Relaxed structures from a DFT study of a free-standing 0.55 nm diameter [110] nanowire of RuSi (Pm-3m); 8 atoms per repeat

They can include metastable forms, forms that only their symmetry keeps from distorting, and reference structures, such as a clean host or a free molecule. Many lattices were held, and may come from another functional.

A wire (4 Ru and 4 Si atoms), relaxed in PBEsol:
8
Lattice="4.1235 0 0 0 15.8 0 0 -7.9 13.6832" pbc="T F F"
Si 1.978 2.715 5.047
Si 0.107 5.198 5.057
Ru 4.054 2.951 6.051
Ru 2.154 4.955 6.059
Si 1.962 2.829 7.575
Si 0.123 5.066 7.585
Ru 3.999 2.936 8.675
Ru 2.209 4.951 8.684

A wire (4 Ru and 4 Si atoms), relaxed in PBEsol:
8
Lattice="4.1235 0 0 0 15.8 0 0 -7.9 13.6832" pbc="T F F"
Si 2.062 2.687 5.061
Si 0 5.213 5.061
Ru 0 2.957 6.048
Ru 2.062 4.943 6.048
Si 2.062 2.818 7.584
Si 0 5.082 7.584
Ru 0 2.943 8.673
Ru 2.062 4.957 8.673

A wire (4 Ru and 4 Si atoms), relaxed in r2SCAN:
8
Lattice="4.1235 0 0 0 15.8 0 0 -7.9 13.6832" pbc="T F F"
Si 1.994 2.723 5.041
Si 0.09 5.189 5.05
Ru 4.068 2.937 6.04
Ru 2.14 4.968 6.047
Si 1.917 2.872 7.567
Si 0.168 5.023 7.575
Ru 3.909 2.918 8.702
Ru 2.299 4.969 8.71

A wire (4 Ru and 4 Si atoms, net moment 1.8 μB), relaxed in r2SCAN:
8
Lattice="4.1235 0 0 0 15.8 0 0 -7.9 13.6832" pbc="T F F"
Si 1.978 2.72 5.053
Si 0.107 5.193 5.062
Ru 4.052 2.933 6.035
Ru 2.156 4.972 6.043
Si 1.914 2.825 7.58
Si 0.17 5.069 7.588
Ru 3.933 2.935 8.682
Ru 2.274 4.952 8.689
